Relaxed structures from a DFT study of the bcc Mo(110) / Al-terminated θ-CuAl2(110) junction

They can include metastable forms and reference structures, such as a clean host or a free molecule. Learned potentials proposed many of the starting structures, and made any amorphous part.

The stack (Al50Cu30Mo75), relaxed in r2SCAN under constraints:
155
Lattice="8.2715 0 0 3.7988 12.5246 0 0 0 34" pbc="T T F"
Mo 0.931 1.252 6.5
Mo 3.688 1.252 6.5
Mo 6.446 1.252 6.5
Mo 2.794 3.757 6.5
Mo 5.551 3.757 6.5
Mo 8.308 3.757 6.5
Mo 1.899 6.262 6.5
Mo 4.657 6.262 6.5
Mo 7.414 6.262 6.5
Mo 3.762 8.767 6.5
Mo 6.519 8.767 6.5
Mo 9.276 8.767 6.5
Mo 5.625 11.272 6.5
Mo 8.382 11.272 6.5
Mo 11.139 11.272 6.5
Mo 0 0 8.744
Mo 2.757 0 8.744
Mo 5.514 0 8.744
Mo 1.863 2.505 8.744
Mo 4.62 2.505 8.744
Mo 7.377 2.505 8.744
Mo 3.725 5.01 8.744
Mo 6.482 5.01 8.744
Mo 9.24 5.01 8.744
Mo 2.831 7.515 8.744
Mo 5.588 7.515 8.744
Mo 8.345 7.515 8.744
Mo 4.693 10.02 8.744
Mo 7.451 10.02 8.744
Mo 10.208 10.02 8.744
Mo 0.931 1.253 10.985
Mo 3.686 1.256 10.979
Mo 6.448 1.25 10.979
Mo 2.801 3.759 10.979
Mo 5.566 3.759 10.981
Mo 8.314 3.762 10.993
Mo 1.906 6.262 10.98
Mo 4.66 6.264 11
Mo 7.42 6.264 10.981
Mo 3.755 8.768 10.98
Mo 6.513 8.766 10.981
Mo 9.273 8.766 11
Mo 5.619 11.268 10.993
Mo 8.367 11.272 10.981
Mo 11.132 11.271 10.979
Mo 2.731 0.004 13.231
Mo 5.504 0.001 13.188
Mo 8.261 0.008 13.224
Mo 1.873 2.498 13.224
Mo 4.63 2.505 13.187
Mo 7.403 2.502 13.231
Mo 3.76 5.023 13.22
Mo 9.26 4.997 13.202
Mo 5.575 7.505 13.213
Mo 8.358 7.526 13.213
Mo 4.673 10.034 13.202
Mo 10.173 10.008 13.221
Mo 6.493 5.007 13.253
Mo 2.831 7.516 13.261
Mo 7.44 10.024 13.253
Mo 7.485 6.262 15.343
Mo 6.448 8.769 15.343
Mo 6.4 1.208 15.406
Mo 3.734 1.298 15.406
Mo 2.871 3.76 15.353
Mo 5.649 3.772 15.4
Mo 1.953 6.294 15.381
Mo 3.708 8.737 15.381
Mo 8.284 11.259 15.4
Mo 11.063 11.271 15.353
Mo 0.932 1.253 15.504
Mo 8.401 3.797 15.515
Mo 5.532 11.234 15.514
Mo 4.738 6.265 15.836
Mo 9.194 8.766 15.835
Al 7.161 2.534 17.494
Al 6.77 12.497 17.493
Al 2.87 5.065 17.581
Al 6.965 7.515 17.567
Al 11.059 9.965 17.58
Cu 6.924 5.009 17.687
Cu 2.829 7.515 17.723
Cu 7.006 10.022 17.687
Cu 2.859 2.512 17.76
Cu 9.004 6.269 17.785
Cu 4.926 8.761 17.785
Cu 11.069 12.518 17.761
Cu 4.887 3.771 17.9
Cu 9.043 11.259 17.902
Cu 0.93 1.253 18.142
Al 5.065 1.253 18.344
Al 9.077 3.83 18.669
Al 4.901 6.289 18.731
Al 9.029 8.742 18.731
Al 4.853 11.201 18.667
Al 6.365 3.759 19.949
Al 7.565 11.272 19.95
Al 2.424 1.181 20.042
Al 7.707 1.325 20.043
Al 3.514 3.811 19.999
Al 2.167 6.275 19.957
Al 7.631 6.273 19.958
Al 3.492 8.756 19.957
Al 6.298 8.757 19.958
Al 10.416 11.22 20
Al 5.065 1.253 21.201
Al 9.129 3.757 21.35
Al 4.801 11.272 21.349
Al 4.929 6.261 21.377
Al 9.001 8.769 21.377
Cu 7.154 0.001 22.085
Cu 0.93 1.253 22.077
Cu 2.976 2.505 22.085
Cu 5.005 3.752 22.062
Cu 7.032 5.013 22.081
Cu 9.063 6.265 22.061
Cu 2.829 7.515 22.09
Cu 4.866 8.765 22.061
Cu 6.897 10.017 22.081
Cu 8.925 11.278 22.062
Al 3.031 0 22.818
Al 7.1 2.505 22.818
Al 2.896 5.01 22.818
Al 6.965 7.515 22.818
Al 11.033 10.02 22.818
Al 5.726 0.061 24.171
Al 4.405 2.445 24.171
Al 1.523 2.565 24.171
Al 8.473 4.95 24.171
Al 5.591 5.07 24.171
Al 4.27 7.455 24.171
Al 9.659 7.575 24.171
Al 8.339 9.96 24.171
Al 5.456 10.08 24.171
Al 4.136 12.465 24.171
Al 3.031 0 25.523
Al 7.1 2.505 25.523
Al 2.896 5.01 25.523
Al 6.965 7.515 25.523
Al 11.033 10.02 25.523
Cu 7.167 0 26.267
Cu 0.93 1.253 26.284
Cu 2.964 2.505 26.267
Cu 4.998 3.758 26.284
Cu 7.032 5.01 26.267
Cu 9.066 6.263 26.284
Cu 2.829 7.515 26.267
Cu 4.863 8.767 26.284
Cu 6.897 10.02 26.267
Cu 8.932 11.272 26.284
Al 5.065 1.253 27.028
Al 9.134 3.758 27.028
Al 4.931 6.263 27.028
Al 8.999 8.767 27.028
Al 4.796 11.272 27.028

The stack (Al50Cu30Mo75), relaxed in r2SCAN under constraints:
155
Lattice="8.2715 0 0 3.7988 12.5246 0 0 0 34" pbc="T T F"
Mo 0.931 1.252 6.5
Mo 3.688 1.252 6.5
Mo 6.446 1.252 6.5
Mo 2.794 3.757 6.5
Mo 5.551 3.757 6.5
Mo 8.308 3.757 6.5
Mo 1.899 6.262 6.5
Mo 4.657 6.262 6.5
Mo 7.414 6.262 6.5
Mo 3.762 8.767 6.5
Mo 6.519 8.767 6.5
Mo 9.276 8.767 6.5
Mo 5.625 11.272 6.5
Mo 8.382 11.272 6.5
Mo 11.139 11.272 6.5
Mo 0 0 8.744
Mo 2.757 0 8.744
Mo 5.514 0 8.744
Mo 1.863 2.505 8.744
Mo 4.62 2.505 8.744
Mo 7.377 2.505 8.744
Mo 3.725 5.01 8.744
Mo 6.482 5.01 8.744
Mo 9.24 5.01 8.744
Mo 2.831 7.515 8.744
Mo 5.588 7.515 8.744
Mo 8.345 7.515 8.744
Mo 4.693 10.02 8.744
Mo 7.451 10.02 8.744
Mo 10.208 10.02 8.744
Mo 0.933 1.253 10.983
Mo 3.687 1.252 10.983
Mo 6.446 1.253 11.002
Mo 2.788 3.753 10.999
Mo 5.538 3.757 10.98
Mo 8.303 3.754 10.981
Mo 4.651 6.263 10.978
Mo 7.412 6.258 10.985
Mo 10.163 6.261 10.985
Mo 3.767 8.766 10.978
Mo 6.526 8.769 10.985
Mo 9.278 8.771 10.985
Mo 5.63 11.276 10.999
Mo 8.387 11.275 10.98
Mo 11.152 11.272 10.98
Mo 5.541 0.012 13.216
Mo 1.857 2.519 13.218
Mo 7.351 2.493 13.216
Mo 3.693 5.006 13.233
Mo 6.466 5.016 13.188
Mo 9.234 5.017 13.243
Mo 2.833 7.51 13.205
Mo 5.584 7.519 13.206
Mo 8.344 7.515 13.229
Mo 4.725 10.023 13.233
Mo 7.456 10.013 13.243
Mo 10.224 10.014 13.187
Mo 6.563 12.51 13.217
Mo 4.611 2.509 13.261
Mo 3.808 12.521 13.26
Mo 8.212 3.744 15.342
Mo 8.478 11.286 15.343
Mo 0.94 1.224 15.363
Mo 3.683 1.282 15.364
Mo 5.464 3.74 15.389
Mo 7.354 6.224 15.435
Mo 4.663 6.297 15.38
Mo 3.752 8.731 15.381
Mo 9.335 8.805 15.433
Mo 11.228 11.289 15.389
Mo 10.123 6.255 15.459
Mo 6.564 8.774 15.462
Mo 2.692 3.735 15.669
Mo 5.726 11.295 15.66
Mo 6.448 1.252 15.88
Al 4.243 4.961 17.54
Al 8.35 7.514 17.48
Al 4.194 10.068 17.537
Al 4.398 0.034 17.573
Al 8.507 2.472 17.572
Cu 4.406 2.507 17.708
Cu 8.55 5.003 17.701
Cu 8.154 10.026 17.703
Cu 4.024 12.522 17.707
Cu 2.315 1.252 17.773
Cu 6.483 3.747 17.818
Cu 4.219 7.514 17.8
Cu 10.219 11.283 17.82
Cu 2.23 6.275 18.061
Cu 6.206 8.753 18.068
Al 6.344 6.207 18.497
Al 10.363 8.82 18.485
Al 6.452 1.253 18.738
Al 2.293 3.699 18.719
Al 6.139 11.331 18.718
Al 5.026 3.748 19.943
Al 11.677 11.28 19.942
Al 0.912 1.251 19.955
Al 3.719 1.253 19.955
Al 7.842 3.728 19.967
Al 3.674 6.189 20.037
Al 9.012 6.292 20.004
Al 7.695 8.734 20.007
Al 4.758 8.84 20.037
Al 8.861 11.302 19.968
Al 6.322 6.26 21.263
Al 10.381 8.768 21.257
Al 6.452 1.252 21.379
Al 2.251 3.758 21.368
Al 6.181 11.27 21.368
Cu 0.282 0.001 22.083
Cu 2.316 1.252 22.057
Cu 4.351 2.503 22.083
Cu 6.381 3.757 22.057
Cu 8.41 5.005 22.081
Cu 2.175 6.267 22.071
Cu 4.215 7.514 22.088
Cu 6.256 8.761 22.071
Cu 8.294 10.023 22.081
Cu 10.322 11.271 22.057
Al 4.418 -0.001 22.816
Al 8.486 2.504 22.816
Al 4.283 5.009 22.816
Al 8.352 7.514 22.816
Al 4.148 10.019 22.816
Al 7.112 0.06 24.169
Al 5.792 2.444 24.169
Al 2.909 2.564 24.169
Al 1.589 4.949 24.169
Al 6.978 5.069 24.169
Al 5.657 7.454 24.169
Al 2.775 7.574 24.169
Al 9.725 9.959 24.169
Al 6.843 10.079 24.169
Al 5.522 12.464 24.169
Al 4.418 -0.001 25.522
Al 8.486 2.504 25.522
Al 4.283 5.009 25.522
Al 8.352 7.514 25.522
Al 4.148 10.019 25.522
Cu 0.282 -0.001 26.265
Cu 2.316 1.252 26.283
Cu 4.351 2.504 26.265
Cu 6.385 3.757 26.283
Cu 8.419 5.009 26.265
Cu 2.182 6.262 26.283
Cu 4.216 7.514 26.265
Cu 6.25 8.766 26.283
Cu 8.284 10.019 26.265
Cu 10.318 11.271 26.283
Al 6.452 1.252 27.026
Al 2.249 3.757 27.026
Al 6.317 6.262 27.026
Al 10.386 8.766 27.026
Al 6.183 11.271 27.026

The stack (Al50Cu30Mo75), relaxed in r2SCAN under constraints:
155
Lattice="8.2715 0 0 3.7988 12.5246 0 0 0 34" pbc="T T F"
Mo 0.931 1.252 6.5
Mo 3.688 1.252 6.5
Mo 6.446 1.252 6.5
Mo 2.794 3.757 6.5
Mo 5.551 3.757 6.5
Mo 8.308 3.757 6.5
Mo 1.899 6.262 6.5
Mo 4.657 6.262 6.5
Mo 7.414 6.262 6.5
Mo 3.762 8.767 6.5
Mo 6.519 8.767 6.5
Mo 9.276 8.767 6.5
Mo 5.625 11.272 6.5
Mo 8.382 11.272 6.5
Mo 11.139 11.272 6.5
Mo 0 0 8.744
Mo 2.757 0 8.744
Mo 5.514 0 8.744
Mo 1.863 2.505 8.744
Mo 4.62 2.505 8.744
Mo 7.377 2.505 8.744
Mo 3.725 5.01 8.744
Mo 6.482 5.01 8.744
Mo 9.24 5.01 8.744
Mo 2.831 7.515 8.744
Mo 5.588 7.515 8.744
Mo 8.345 7.515 8.744
Mo 4.693 10.02 8.744
Mo 7.451 10.02 8.744
Mo 10.208 10.02 8.744
Mo 0.94 1.267 10.976
Mo 3.704 1.25 10.988
Mo 6.448 1.252 10.968
Mo 2.805 3.754 10.995
Mo 5.555 3.762 11.005
Mo 8.32 3.759 10.988
Mo 4.647 6.265 10.995
Mo 7.403 6.261 10.988
Mo 10.168 6.258 11.006
Mo 3.747 8.77 10.989
Mo 6.511 8.752 10.976
Mo 9.275 8.767 10.969
Mo 5.625 11.272 10.953
Mo 8.38 11.275 10.973
Mo 11.142 11.269 10.973
Mo 0.02 0.039 13.15
Mo 7.431 9.98 13.148
Mo 1.926 2.476 13.247
Mo 4.703 2.499 13.226
Mo 7.415 2.521 13.216
Mo 6.468 5.002 13.231
Mo 9.257 5.017 13.231
Mo 2.751 7.52 13.227
Mo 5.527 7.543 13.245
Mo 8.308 7.499 13.219
Mo 4.709 10.028 13.205
Mo 10.19 10.072 13.242
Mo 6.542 12.515 13.206
Mo 9.332 12.473 13.241
Mo 3.726 5.01 13.266
Mo 8.426 3.721 15.343
Mo 7.299 6.297 15.343
Mo 4.102 1.199 15.383
Mo 6.852 1.232 15.363
Mo 2.88 3.785 15.372
Mo 4.574 6.235 15.372
Mo 3.362 8.82 15.382
Mo 8.884 8.788 15.361
Mo 7.004 11.249 15.425
Mo 4.258 11.296 15.426
Mo 1.421 1.242 15.831
Mo 5.679 3.765 15.838
Mo 10.047 6.255 15.838
Mo 6.046 8.777 15.822
Mo 9.767 11.274 15.989
Al 7.913 0.022 17.54
Al 7.864 5.01 17.528
Al 7.819 9.998 17.538
Al 3.708 2.526 17.551
Al 3.749 7.493 17.552
Cu 7.822 2.514 17.703
Cu 3.728 5.01 17.703
Cu 7.907 7.506 17.701
Cu 5.779 1.277 17.794
Cu 1.627 3.746 17.774
Cu 5.83 6.273 17.773
Cu 9.951 8.743 17.795
Cu 3.632 10.032 17.811
Cu 5.63 11.271 17.787
Cu 7.626 12.513 17.811
Al 1.674 1.256 18.698
Al 5.785 3.778 18.695
Al 9.943 6.241 18.695
Al 5.785 8.762 18.695
Al 9.765 11.272 18.78
Al 7.255 1.261 19.948
Al 3.07 3.765 19.948
Al 4.389 6.256 19.948
Al 8.476 8.759 19.948
Al 4.43 1.295 19.979
Al 8.528 3.779 19.953
Al 7.202 6.242 19.952
Al 3.029 8.725 19.979
Al 7.043 11.227 19.964
Al 4.216 11.317 19.964
Al 5.704 8.765 21.35
Al 1.757 1.255 21.351
Al 5.828 3.759 21.351
Al 9.904 6.262 21.351
Al 9.765 11.273 21.404
Cu 3.857 0.002 22.08
Cu 5.893 1.257 22.056
Cu 7.929 2.506 22.074
Cu 1.692 3.76 22.054
Cu 3.73 5.01 22.078
Cu 5.768 6.261 22.054
Cu 7.802 7.515 22.074
Cu 9.839 8.763 22.056
Cu 3.603 10.018 22.08
Cu 5.629 11.272 22.052
Al 8.001 0 22.816
Al 3.798 2.505 22.816
Al 7.866 5.01 22.816
Al 3.663 7.515 22.816
Al 7.731 10.02 22.816
Al 2.424 0.061 24.169
Al 1.103 2.445 24.169
Al 6.492 2.566 24.169
Al 5.171 4.95 24.169
Al 2.289 5.071 24.169
Al 9.24 7.455 24.169
Al 6.357 7.575 24.169
Al 5.037 9.96 24.169
Al 10.426 10.08 24.169
Al 9.105 12.465 24.169
Al 8.001 0 25.521
Al 3.798 2.505 25.521
Al 7.866 5.01 25.521
Al 3.663 7.515 25.521
Al 7.731 10.02 25.521
Cu 3.865 0 26.265
Cu 5.899 1.253 26.283
Cu 7.933 2.505 26.265
Cu 1.696 3.758 26.283
Cu 3.73 5.01 26.265
Cu 5.764 6.263 26.283
Cu 7.798 7.515 26.265
Cu 9.833 8.768 26.283
Cu 3.595 10.02 26.265
Cu 5.63 11.273 26.283
Al 1.763 1.253 27.026
Al 5.832 3.758 27.026
Al 9.9 6.263 27.026
Al 5.697 8.768 27.026
Al 9.765 11.273 27.026

One of the parted halves (Mo75), relaxed in r2SCAN with the first 30 atoms held:
75
Lattice="8.2715 0 0 3.7988 12.5246 0 0 0 34" pbc="T T F"
Mo 0.931 1.252 6.5
Mo 3.688 1.252 6.5
Mo 6.446 1.252 6.5
Mo 2.794 3.757 6.5
Mo 5.551 3.757 6.5
Mo 8.308 3.757 6.5
Mo 1.899 6.262 6.5
Mo 4.657 6.262 6.5
Mo 7.414 6.262 6.5
Mo 3.762 8.767 6.5
Mo 6.519 8.767 6.5
Mo 9.276 8.767 6.5
Mo 5.625 11.272 6.5
Mo 8.382 11.272 6.5
Mo 11.139 11.272 6.5
Mo 0 0 8.744
Mo 2.757 0 8.744
Mo 5.514 0 8.744
Mo 1.863 2.505 8.744
Mo 4.62 2.505 8.744
Mo 7.377 2.505 8.744
Mo 3.725 5.01 8.744
Mo 6.482 5.01 8.744
Mo 9.24 5.01 8.744
Mo 2.831 7.515 8.744
Mo 5.588 7.515 8.744
Mo 8.345 7.515 8.744
Mo 4.693 10.02 8.744
Mo 7.451 10.02 8.744
Mo 10.208 10.02 8.744
Mo 0.931 1.253 10.986
Mo 3.688 1.252 10.986
Mo 6.446 1.252 10.986
Mo 2.794 3.757 10.986
Mo 5.551 3.757 10.986
Mo 8.308 3.757 10.986
Mo 1.899 6.262 10.986
Mo 4.656 6.262 10.986
Mo 7.414 6.262 10.986
Mo 3.762 8.767 10.986
Mo 6.519 8.767 10.986
Mo 9.276 8.767 10.986
Mo 5.625 11.272 10.986
Mo 8.382 11.272 10.986
Mo 11.139 11.272 10.986
Mo 0 0 13.236
Mo 2.757 0 13.236
Mo 5.514 0 13.236
Mo 1.863 2.505 13.236
Mo 4.62 2.505 13.236
Mo 7.377 2.505 13.236
Mo 3.725 5.01 13.236
Mo 6.482 5.01 13.236
Mo 9.24 5.01 13.236
Mo 2.831 7.514 13.236
Mo 5.588 7.515 13.236
Mo 8.345 7.515 13.236
Mo 4.693 10.02 13.236
Mo 7.45 10.02 13.236
Mo 10.208 10.02 13.236
Mo 0.931 1.253 15.381
Mo 3.688 1.252 15.381
Mo 6.445 1.252 15.382
Mo 2.794 3.757 15.381
Mo 5.551 3.757 15.381
Mo 8.309 3.757 15.382
Mo 1.9 6.262 15.382
Mo 4.656 6.262 15.382
Mo 7.414 6.262 15.381
Mo 3.762 8.767 15.382
Mo 6.518 8.767 15.382
Mo 9.276 8.767 15.381
Mo 5.625 11.272 15.381
Mo 8.381 11.272 15.382
Mo 11.139 11.272 15.381

One of the parted halves (Al50Cu30), relaxed in r2SCAN with the first 35 atoms held:
80
Lattice="8.2715 0 0 3.7988 12.5246 0 0 0 34" pbc="T T F"
Al 3.037 -0.001 22.818
Al 7.106 2.504 22.818
Al 2.902 5.009 22.818
Al 6.971 7.514 22.818
Al 11.039 10.019 22.818
Al 5.732 0.059 24.171
Al 4.411 2.444 24.171
Al 1.529 2.564 24.171
Al 8.479 4.949 24.171
Al 5.597 5.069 24.171
Al 4.276 7.454 24.171
Al 9.665 7.574 24.171
Al 8.345 9.959 24.171
Al 5.462 10.079 24.171
Al 4.142 12.463 24.171
Al 3.037 -0.001 25.523
Al 7.106 2.504 25.523
Al 2.902 5.009 25.523
Al 6.971 7.514 25.523
Al 11.039 10.019 25.523
Cu 7.173 -0.001 26.267
Cu 0.936 1.252 26.284
Cu 2.97 2.504 26.267
Cu 5.004 3.757 26.284
Cu 7.038 5.009 26.267
Cu 9.072 6.261 26.284
Cu 2.835 7.514 26.267
Cu 4.869 8.766 26.284
Cu 6.903 10.019 26.267
Cu 8.938 11.271 26.284
Al 5.071 1.252 27.028
Al 9.14 3.757 27.028
Al 4.937 6.261 27.028
Al 9.005 8.766 27.028
Al 4.802 11.271 27.028
Al 6.84 12.516 17.449
Al 7.11 2.496 17.451
Al 2.907 5.002 17.451
Al 6.976 7.506 17.45
Al 11.044 10.011 17.45
Cu 0.94 1.243 17.935
Cu 2.974 2.497 17.91
Cu 5.009 3.748 17.935
Cu 7.043 5.001 17.911
Cu 9.077 6.254 17.935
Cu 2.84 7.506 17.912
Cu 4.874 8.758 17.936
Cu 6.908 10.011 17.909
Cu 8.942 11.263 17.933
Cu 10.976 12.515 17.911
Al 5.075 1.243 18.576
Al 9.145 3.749 18.576
Al 4.942 6.253 18.576
Al 9.009 8.759 18.576
Al 4.806 11.262 18.575
Al 2.373 1.201 20.009
Al 7.775 1.292 20.007
Al 6.441 3.707 20.01
Al 3.573 3.797 20.008
Al 2.238 6.213 20.01
Al 7.641 6.303 20.008
Al 6.307 8.717 20.01
Al 3.438 8.807 20.008
Al 10.373 11.222 20.009
Al 7.505 11.312 20.006
Al 5.072 1.251 21.318
Al 9.14 3.756 21.317
Al 4.937 6.261 21.317
Al 9.007 8.766 21.317
Al 4.801 11.27 21.316
Cu 0.936 1.251 22.079
Cu 2.969 2.504 22.098
Cu 5.004 3.757 22.079
Cu 7.038 5.009 22.098
Cu 9.072 6.261 22.08
Cu 2.835 7.513 22.099
Cu 4.87 8.766 22.08
Cu 6.904 10.019 22.098
Cu 8.937 11.271 22.079
Cu 10.972 12.523 22.098
